Relaxed structures from a DFT study of the reaction Cu(hfac)2* → Cu(CF3C(O)CC(CF3)O)(hfac)* + H* on Al-terminated θ-CuAl2(001) precovered with 1.1 hfac per nm²

They can include metastable forms and reference structures, such as a clean host or a free molecule. Learned potentials proposed many of the starting structures, and made any amorphous part.

A slab (Al80C10Cu30F12H2O4), relaxed in rev-vdW-DF2 with the first 60 atoms held:
138
Lattice="13.5152 0 0 0 13.5152 0 0 0 25" pbc="T T F"
Al 2.275 0.068 6
Al 5.474 0.428 6
Al 13.447 2.275 6
Al 3.131 2.635 6
Al 7.681 2.771 6
Al 10.88 3.131 6
Al 5.338 4.978 6
Al 8.537 5.338 6
Al 13.087 5.474 6
Al 2.771 5.834 6
Al 10.744 7.681 6
Al 0.428 8.041 6
Al 4.978 8.177 6
Al 8.177 8.537 6
Al 2.635 10.384 6
Al 5.834 10.744 6
Al 10.384 10.88 6
Al 0.068 11.24 6
Al 8.041 13.087 6
Al 11.24 13.447 6
Cu 0 0 7.218
Cu 9.461 1.352 7.218
Cu 5.406 2.703 7.218
Cu 1.352 4.055 7.218
Cu 10.812 5.406 7.218
Cu 6.758 6.758 7.218
Cu 2.703 8.109 7.218
Cu 12.164 9.461 7.218
Cu 8.109 10.812 7.218
Cu 4.055 12.164 7.218
Al 3.987 0.924 8.435
Al 7.186 1.284 8.435
Al 11.736 1.419 8.435
Al 1.419 1.779 8.435
Al 9.393 3.627 8.435
Al 12.591 3.987 8.435
Al 3.627 4.122 8.435
Al 6.826 4.482 8.435
Al 1.284 6.33 8.435
Al 4.482 6.69 8.435
Al 9.033 6.826 8.435
Al 12.232 7.186 8.435
Al 6.69 9.033 8.435
Al 9.889 9.393 8.435
Al 0.924 9.529 8.435
Al 4.122 9.889 8.435
Al 12.096 11.736 8.435
Al 1.779 12.096 8.435
Al 6.33 12.232 8.435
Al 9.529 12.591 8.435
Cu 0 0 9.653
Cu 9.461 1.352 9.653
Cu 5.406 2.703 9.653
Cu 1.352 4.055 9.653
Cu 10.812 5.406 9.653
Cu 6.758 6.758 9.653
Cu 2.703 8.109 9.653
Cu 12.164 9.461 9.653
Cu 8.109 10.812 9.653
Cu 4.055 12.164 9.653
Al 7.706 2.827 10.74
Al 2.283 0.081 10.815
Al 3.124 2.601 10.811
Al 10.932 3.1 10.789
Al 5.308 4.978 10.809
Al 8.558 5.336 10.797
Al 13.094 5.441 10.845
Al 2.775 5.806 10.807
Al 10.743 7.679 10.818
Al 0.411 8.004 10.798
Al 4.991 8.219 10.774
Al 8.205 8.533 10.805
Al 2.586 10.412 10.754
Al 10.408 10.938 10.821
Al 7.937 13.122 10.761
Al 5.415 0.446 10.916
Al 13.466 2.235 10.861
Al 5.844 10.782 10.875
Al 0.025 11.258 10.881
Al 11.271 13.473 10.908
Cu 9.462 1.335 12.1
Cu 5.39 2.708 12.109
Cu 1.341 4.017 12.132
Cu 10.841 5.39 12.12
Cu 6.758 6.734 12.106
Cu 2.706 8.064 12.084
Cu 8.118 10.814 12.148
Cu 12.161 9.476 12.152
Cu 4.122 12.194 12.16
Cu 13.498 13.477 12.18
Al 7.202 1.325 12.982
Al 6.942 4.45 13.007
Al 6.595 8.979 13.047
Al 1.015 9.542 13.033
Al 4.084 9.852 13.047
Al 9.562 12.571 12.979
Al 1.574 1.701 13.096
Al 9.423 3.61 13.084
Al 12.543 3.793 13.065
Al 3.617 4.137 13.101
Al 1.265 6.308 13.097
Al 4.468 6.641 13.078
Al 9.036 6.789 13.115
Al 12.304 7.157 13.082
Al 9.864 9.265 13.062
Al 1.855 12.051 13.075
Al 4.077 0.927 13.445
Al 11.682 1.341 13.397
Al 6.358 11.946 13.423
Al 12.355 11.534 13.48
O 6.589 0.122 14.253
O 10.844 12.367 14.315
C 11.263 0.092 15.033
O 6.127 11.095 14.986
C 5.396 0.512 15.051
O 13.162 11.263 15.066
F 6.627 2.57 15.304
F 8.912 0.412 15.37
C 5.316 11.649 15.905
C 13.256 12.32 15.887
C 4.933 12.939 15.948
C 12.466 13.409 15.878
C 10.131 0.477 15.978
C 5.809 1.673 15.957
F 2.086 12.192 16.011
F 3.958 9.733 16.239
F 10.298 1.751 16.42
F 4.719 2.359 16.38
H 12.681 0.701 16.58
H 4.245 13.248 16.734
C 0.941 12.223 16.788
C 4.791 10.625 16.882
F 6.5 1.304 17.059
F 10.035 13.197 17.071
F 5.794 9.886 17.411
F 0.946 11.09 17.516
F 1.076 13.268 17.631
F 4.089 11.162 17.897
